Relaxed crystal structures

Zn3(AsO4)2·8H2O (C2/m), relaxed in r2SCAN+rVV10:
{"group": "C2/m", "cell": {"a": 10.181, "b": 13.063, "c": 4.724, "beta": 105.2}, "sites": [["Zn", "2a", 0, 0, 0], ["Zn", "4g", 0, 0.3816, 0], ["H", "8j", 0.0346, 0.2132, 0.2813], ["H", "8j", 0.1224, 0.083, 0.64], ["H", "8j", 0.1261, 0.2965, 0.4869], ["H", "8j", 0.1879, 0.1322, 0.9509], ["As", "4i", 0.315, 0, 0.3742], ["O", "4i", 0.1474, 0, 0.3804], ["O", "4i", 0.4063, 0, 0.7279], ["O", "8j", 0.0992, 0.1176, 0.8077], ["O", "8j", 0.1003, 0.2684, 0.2865], ["O", "8j", 0.159, 0.3895, 0.7901]]}

Zn3As2O6 (Pbam), relaxed in r2SCAN+rVV10:
{"group": "Pbam", "cell": {"a": 6.012, "b": 14.445, "c": 7.761}, "sites": [["Zn", "4f", 0.5, 0, 0.3143], ["Zn", "8i", 0.4306, 0.2189, 0.2162], ["As", "4h", 0.0779, 0.1238, 0.5], ["As", "4g", 0.7834, 0.101, 0], ["O", "4h", 0.3313, 0.0616, 0.5], ["O", "4g", 0.8296, 0.2222, 0], ["O", "8i", 0.1438, 0.1979, 0.3245], ["O", "8i", 0.5917, 0.1036, 0.175]]}

NaZnAsO4 (P63), relaxed in r2SCAN+rVV10:
{"group": "P6_3", "cell": {"a": 8.964, "c": 8.192}, "sites": [["Na", "2a", 0, 0, 0.2499], ["Na", "2b", "1/3", "2/3", 0.3249], ["Na", "2b", "2/3", "1/3", 0.25], ["Zn", "6c", 0.6875, 0.6559, 0.5615], ["As", "6c", 0.6554, 0.9692, 0.4569], ["O", "6c", 0.7741, 0.9052, 0.5644], ["O", "6c", 0.4611, 0.9, 0.5466], ["O", "6c", 0.7637, 0.1845, 0.4272], ["O", "6c", 0.7516, 0.6148, 0.7769]]}

NaZnAsO4 (P63), relaxed in HSE06+D3:
{"group": "P6_3", "cell": {"a": 8.961, "c": 8.189}, "sites": [["Na", "2a", 0, 0, 0.2447], ["Na", "2b", "1/3", "2/3", 0.3235], ["Na", "2b", "2/3", "1/3", 0.2499], ["Zn", "6c", 0.6876, 0.6554, 0.5608], ["As", "6c", 0.6551, 0.9689, 0.4558], ["O", "6c", 0.773, 0.9046, 0.5622], ["O", "6c", 0.4626, 0.9014, 0.5458], ["O", "6c", 0.7635, 0.1831, 0.4262], ["O", "6c", 0.7499, 0.6134, 0.7767]]}

Zn2(AsO4)(OH) (Pnnm), relaxed in r2SCAN+rVV10:
{"group": "Pnnm", "cell": {"a": 8.226, "b": 8.498, "c": 6.041}, "sites": [["Zn", "4e", 0, 0, 0.2476], ["Zn", "4g", 0.1359, 0.3656, 0], ["As", "4g", 0.2493, 0.2466, 0.5], ["O", "4g", 0.0698, 0.1486, 0.5], ["O", "4g", 0.3945, 0.1063, 0.5], ["O", "4g", 0.1087, 0.1292, 0], ["O", "8h", 0.2709, 0.3655, 0.2765], ["H", "4g", 0.2175, 0.0859, 0]]}

LiZnAsO4 (R3), relaxed in r2SCAN+rVV10:
{"group": "R3", "cell": {"a": 13.995, "c": 9.33}, "sites": [["As", "9b", 0.1968, 0.9818, 0.75], ["As", "9b", 0.8037, 0.0172, 0.2499], ["Zn", "9b", 0.1927, 0.9783, 0.4147], ["Li", "9b", 0.1895, 0.9815, 0.0835], ["Li", "9b", 0.8095, 0.0227, 0.5825], ["Zn", "9b", 0.809, 0.0213, 0.9134], ["O", "9b", 0.217, 0.1117, 0.747], ["O", "9b", 0.7881, 0.8894, 0.2474], ["O", "9b", 0.3226, 0.9935, 0.7502], ["O", "9b", 0.6758, 0.0004, 0.2528], ["O", "9b", 0.1261, 0.9187, 0.8998], ["O", "9b", 0.8723, 0.0835, 0.0997], ["O", "9b", 0.126, 0.9139, 0.6012], ["O", "9b", 0.8743, 0.0845, 0.3984]]}
